Relaxed crystal structures

RuRhAl2 (P4/mmm), relaxed in r2SCAN:
{"group": "P4/mmm", "cell": {"a": 2.977, "c": 5.961}, "sites": [["Ru", "1a", 0, 0, 0], ["Rh", "1b", 0, 0, 0.5], ["Al", "2h", 0.5, 0.5, 0.2438]]}

TiRh4Al3 (P4/mmm), relaxed in r2SCAN:
{"group": "P4/mmm", "cell": {"a": 4.254, "c": 6.018}, "sites": [["Ti", "1a", 0, 0, 0], ["Al", "1c", 0.5, 0.5, 0], ["Al", "1b", 0, 0, 0.5], ["Al", "1d", 0.5, 0.5, 0.5], ["Rh", "4i", 0, 0.5, 0.2531]]}

Rh3PtAl4 (P4/mmm), relaxed in r2SCAN:
{"group": "P4/mmm", "cell": {"a": 4.116, "c": 6.385}, "sites": [["Pt", "1a", 0, 0, 0], ["Rh", "1c", 0.5, 0.5, 0], ["Rh", "1b", 0, 0, 0.5], ["Rh", "1d", 0.5, 0.5, 0.5], ["Al", "4i", 0, 0.5, 0.2569]]}

Rh5BeAl4 (P4/mmm), relaxed in r2SCAN:
{"group": "P4/mmm", "cell": {"a": 2.94, "c": 14.671}, "sites": [["Be", "1a", 0, 0, 0], ["Rh", "2h", 0.5, 0.5, 0.0922], ["Al", "2g", 0, 0, 0.19], ["Rh", "2h", 0.5, 0.5, 0.2961], ["Al", "2g", 0, 0, 0.3969], ["Rh", "1d", 0.5, 0.5, 0.5]]}

Rh6BeAl5 (P4/mmm), relaxed in r2SCAN:
{"group": "P4/mmm", "cell": {"a": 4.167, "c": 8.832}, "sites": [["Be", "1a", 0, 0, 0], ["Al", "1c", 0.5, 0.5, 0], ["Rh", "4i", 0, 0.5, 0.1622], ["Al", "2g", 0, 0, 0.3267], ["Al", "2h", 0.5, 0.5, 0.3303], ["Rh", "2e", 0, 0.5, 0.5]]}

Rh7IrAl8 (P4/mmm), relaxed in r2SCAN:
{"group": "P4/mmm", "cell": {"a": 4.213, "c": 11.922}, "sites": [["Ir", "1a", 0, 0, 0], ["Rh", "1c", 0.5, 0.5, 0], ["Al", "4i", 0, 0.5, 0.1258], ["Rh", "2g", 0, 0, 0.2502], ["Rh", "2h", 0.5, 0.5, 0.2506], ["Al", "4i", 0, 0.5, 0.3753], ["Rh", "1b", 0, 0, 0.5], ["Rh", "1d", 0.5, 0.5, 0.5]]}

Rh7IrAl8 (Pm-3m), relaxed in r2SCAN:
{"group": "Pm-3m", "cell": {"a": 5.959}, "sites": [["Ir", "1a", 0, 0, 0], ["Rh", "1b", 0.5, 0.5, 0.5], ["Rh", "3c", 0, 0.5, 0.5], ["Rh", "3d", 0.5, 0, 0], ["Al", "8g", 0.2505, 0.2505, 0.2505]]}

Rh7IrAl8 (R3m), relaxed in r2SCAN:
{"group": "R3m", "cell": {"a": 8.533, "c": 10.39}, "sites": [["Al", "3a", 0, 0, 0], ["Ir", "3a", 0, 0, 0.2265], ["Rh", "3a", 0, 0, 0.5159], ["Al", "3a", 0, 0, 0.7554], ["Rh", "9b", 0.8172, 0.1828, 0.2082], ["Rh", "9b", 0.1652, 0.8348, 0.3628], ["Al", "9b", 0.8281, 0.1719, 0.4526], ["Al", "9b", 0.157, 0.843, 0.6119]]}
